Relaxed structures: Ni2Al3 with Au on 1 of 8 Ni sites and Zn on 5 of 12 Al sites

The cell and atoms relaxed within their starting symmetry. The learned potential PET-MAD chose the sites of any additives.

The crystal (Al7AuNi7Zn5), relaxed in r2SCAN:
{"group": "Cm", "cell": {"a": 9.897, "b": 8.064, "c": 8.547, "beta": 125.31}, "sites": [["Al", "2a", 0.01, 0.5, 0.5011], ["Al", "2a", 0.1654, 0, 0.1711], ["Al", "2a", 0.3425, 0, 0.8341], ["Al", "4b", 0.2404, 0.2454, 0.9955], ["Al", "4b", 0.4041, 0.2499, 0.6651], ["Au", "2a", 0.4129, 0.5, 0.169], ["Ni", "2a", 0.0873, 0.5, 0.8252], ["Ni", "2a", 0.0962, 0, 0.8364], ["Ni", "2a", 0.3994, 0, 0.1623], ["Ni", "4b", 0.1543, 0.2478, 0.6689], ["Ni", "4b", 0.3511, 0.2429, 0.3367], ["Zn", "2a", 0.1458, 0.5, 0.163], ["Zn", "2a", 0.339, 0.5, 0.8159], ["Zn", "2a", 0.4905, 0.5, 0.5087], ["Zn", "4b", 0.1055, 0.2663, 0.3405]]}
